Relaxed structures: TiMo5Ge2

In TiMo5Ge2, every Ti atom was replaced by V, Zr or Hf. Each began in the structure of TiMo5Ge2, and the atoms and the lattice relaxed within its symmetry.

TiMo5Ge2 (P-4m2), relaxed in LDA (GPAW):
{"group": "P-4m2", "cell": {"a": 4.892, "c": 4.823}, "sites": [["Ge", "2g", 0, 0.5, 0.2442], ["Mo", "1d", 0, 0, 0.5], ["Mo", "4k", 0.2508, 0.5, 0.7472], ["Ti", "1a", 0, 0, 0]]}

TiMo5Ge2 (P-4m2), relaxed in r2SCAN+SOC (our DFT code):
{"group": "P-4m2", "cell": {"a": 4.958, "c": 4.889}, "sites": [["Ge", "2g", 0, 0.5, 0.2442], ["Mo", "1d", 0, 0, 0.5], ["Mo", "4k", 0.2509, 0.5, 0.7473], ["Ti", "1a", 0, 0, 0]]}

TiMo5Ge2 (P-4m2), relaxed in TM (VASP):
{"group": "P-4m2", "cell": {"a": 4.951, "c": 4.886}, "sites": [["Ge", "2g", 0, 0.5, 0.2427], ["Mo", "1d", 0, 0, 0.5], ["Mo", "4k", 0.2508, 0.5, 0.7469], ["Ti", "1a", 0, 0, 0]]}

TiMo5Ge2 (P-4m2), relaxed in MS-B86bl (VASP):
{"group": "P-4m2", "cell": {"a": 4.952, "c": 4.892}, "sites": [["Ge", "2g", 0, 0.5, 0.2482], ["Mo", "1d", 0, 0, 0.5], ["Mo", "4k", 0.2508, 0.5, 0.7485], ["Ti", "1a", 0, 0, 0]]}

TiMo5Ge2 (P-4m2), relaxed in HSE06 (our DFT code):
{"group": "P-4m2", "cell": {"a": 4.937, "c": 4.861}, "sites": [["Ge", "2g", 0, 0.5, 0.2442], ["Mo", "1d", 0, 0, 0.5], ["Mo", "4k", 0.2513, 0.5, 0.7472], ["Ti", "1a", 0, 0, 0]]}

TiMo5Ge2 (P-4m2), relaxed in optB88-vdW (CP2K):
{"group": "P-4m2", "cell": {"a": 4.999, "c": 4.924}, "sites": [["Ge", "2g", 0, 0.5, 0.2431], ["Mo", "1d", 0, 0, 0.5], ["Mo", "4k", 0.2509, 0.5, 0.7467], ["Ti", "1a", 0, 0, 0]]}

VMo5Ge2 (P-4m2), relaxed in r2SCAN+SOC (our DFT code):
{"group": "P-4m2", "cell": {"a": 4.926, "c": 4.851}, "sites": [["Ge", "2g", 0, 0.5, 0.2448], ["Mo", "1d", 0, 0, 0.5], ["Mo", "4k", 0.2496, 0.5, 0.7492], ["V", "1a", 0, 0, 0]]}

VMo5Ge2 (P-4m2), relaxed in MS-B86bl (VASP):
{"group": "P-4m2", "cell": {"a": 4.923, "c": 4.853}, "sites": [["Ge", "2g", 0, 0.5, 0.2485], ["Mo", "1d", 0, 0, 0.5], ["Mo", "4k", 0.2496, 0.5, 0.7504], ["V", "1a", 0, 0, 0]]}

VMo5Ge2 (P-4m2), relaxed in HSE06 (our DFT code):
{"group": "P-4m2", "cell": {"a": 4.9, "c": 4.825}, "sites": [["Ge", "2g", 0, 0.5, 0.2455], ["Mo", "1d", 0, 0, 0.5], ["Mo", "4k", 0.2492, 0.5, 0.7498], ["V", "1a", 0, 0, 0]]}

ZrMo5Ge2 (P-4m2), relaxed in PBEsol (our DFT code):
{"group": "P-4m2", "cell": {"a": 4.981, "c": 4.97}, "sites": [["Ge", "2g", 0, 0.5, 0.2532], ["Mo", "1d", 0, 0, 0.5], ["Mo", "4k", 0.2524, 0.5, 0.7466], ["Zr", "1a", 0, 0, 0]]}

ZrMo5Ge2 (P-4m2), relaxed in r2SCAN+SOC (our DFT code):
{"group": "P-4m2", "cell": {"a": 5.013, "c": 5.005}, "sites": [["Ge", "2g", 0, 0.5, 0.253], ["Mo", "1d", 0, 0, 0.5], ["Mo", "4k", 0.2529, 0.5, 0.7464], ["Zr", "1a", 0, 0, 0]]}

ZrMo5Ge2 (P-4m2), relaxed in MS-B86bl (VASP):
{"group": "P-4m2", "cell": {"a": 5.002, "c": 5.004}, "sites": [["Ge", "2g", 0, 0.5, 0.2544], ["Mo", "1d", 0, 0, 0.5], ["Mo", "4k", 0.2524, 0.5, 0.7467], ["Zr", "1a", 0, 0, 0]]}

ZrMo5Ge2 (P-4m2), relaxed in HSE06 (our DFT code):
{"group": "P-4m2", "cell": {"a": 4.987, "c": 4.988}, "sites": [["Ge", "2g", 0, 0.5, 0.2531], ["Mo", "1d", 0, 0, 0.5], ["Mo", "4k", 0.2534, 0.5, 0.7464], ["Zr", "1a", 0, 0, 0]]}

HfMo5Ge2 (P-4m2), relaxed in PBEsol (our DFT code):
{"group": "P-4m2", "cell": {"a": 4.967, "c": 4.978}, "sites": [["Ge", "2g", 0, 0.5, 0.2521], ["Hf", "1a", 0, 0, 0], ["Mo", "1d", 0, 0, 0.5], ["Mo", "4k", 0.252, 0.5, 0.7472]]}

HfMo5Ge2 (P-4m2), relaxed in LDA (GPAW):
{"group": "P-4m2", "cell": {"a": 4.931, "c": 4.94}, "sites": [["Ge", "2g", 0, 0.5, 0.2527], ["Hf", "1a", 0, 0, 0], ["Mo", "1d", 0, 0, 0.5], ["Mo", "4k", 0.252, 0.5, 0.7475]]}

HfMo5Ge2 (P-4m2), relaxed in r2SCAN+SOC (our DFT code):
{"group": "P-4m2", "cell": {"a": 4.995, "c": 5.009}, "sites": [["Ge", "2g", 0, 0.5, 0.2516], ["Hf", "1a", 0, 0, 0], ["Mo", "1d", 0, 0, 0.5], ["Mo", "4k", 0.2523, 0.5, 0.7472]]}

HfMo5Ge2 (P-4m2), relaxed in MS-B86bl (VASP):
{"group": "P-4m2", "cell": {"a": 4.989, "c": 4.992}, "sites": [["Ge", "2g", 0, 0.5, 0.2521], ["Hf", "1a", 0, 0, 0], ["Mo", "1d", 0, 0, 0.5], ["Mo", "4k", 0.2518, 0.5, 0.7474]]}

HfMo5Ge2 (P-4m2), relaxed in HSE06 (our DFT code):
{"group": "P-4m2", "cell": {"a": 4.976, "c": 4.993}, "sites": [["Ge", "2g", 0, 0.5, 0.2523], ["Hf", "1a", 0, 0, 0], ["Mo", "1d", 0, 0, 0.5], ["Mo", "4k", 0.2529, 0.5, 0.7471]]}

HfMo5Ge2 (P-4m2), relaxed in optB88-vdW (CP2K):
{"group": "P-4m2", "cell": {"a": 5.035, "c": 5.045}, "sites": [["Ge", "2g", 0, 0.5, 0.2529], ["Hf", "1a", 0, 0, 0], ["Mo", "1d", 0, 0, 0.5], ["Mo", "4k", 0.2521, 0.5, 0.7478]]}

VMo5Ge2 (P-4m2), held on the lattice of TiMo5Ge2, relaxed in r2SCAN (our DFT code):
{"group": "P-4m2", "cell": {"a": 4.958, "c": 4.889}, "sites": [["Ge", "2g", 0, 0.5, 0.2449], ["Mo", "1d", 0, 0, 0.5], ["Mo", "4k", 0.2496, 0.5, 0.7492], ["V", "1a", 0, 0, 0]]}

VMo5Ge2 (P-4m2), held on the lattice of TiMo5Ge2, relaxed in PBEsol (our DFT code):
{"group": "P-4m2", "cell": {"a": 4.929, "c": 4.859}, "sites": [["Ge", "2g", 0, 0.5, 0.2448], ["Mo", "1d", 0, 0, 0.5], ["Mo", "4k", 0.2496, 0.5, 0.749], ["V", "1a", 0, 0, 0]]}

VMo5Ge2 (P-4m2), held on the lattice of TiMo5Ge2, relaxed in r2SCAN+SOC (our DFT code):
{"group": "P-4m2", "cell": {"a": 4.958, "c": 4.889}, "sites": [["Ge", "2g", 0, 0.5, 0.2449], ["Mo", "1d", 0, 0, 0.5], ["Mo", "4k", 0.2496, 0.5, 0.7492], ["V", "1a", 0, 0, 0]]}

VMo5Ge2 (P-4m2), held on the lattice of TiMo5Ge2, relaxed in MS-B86bl (VASP):
{"group": "P-4m2", "cell": {"a": 4.952, "c": 4.892}, "sites": [["Ge", "2g", 0, 0.5, 0.2485], ["Mo", "1d", 0, 0, 0.5], ["Mo", "4k", 0.2496, 0.5, 0.7504], ["V", "1a", 0, 0, 0]]}

VMo5Ge2 (P-4m2), held on the lattice of TiMo5Ge2, relaxed in HSE06 (our DFT code):
{"group": "P-4m2", "cell": {"a": 4.937, "c": 4.862}, "sites": [["Ge", "2g", 0, 0.5, 0.2457], ["Mo", "1d", 0, 0, 0.5], ["Mo", "4k", 0.2493, 0.5, 0.7498], ["V", "1a", 0, 0, 0]]}
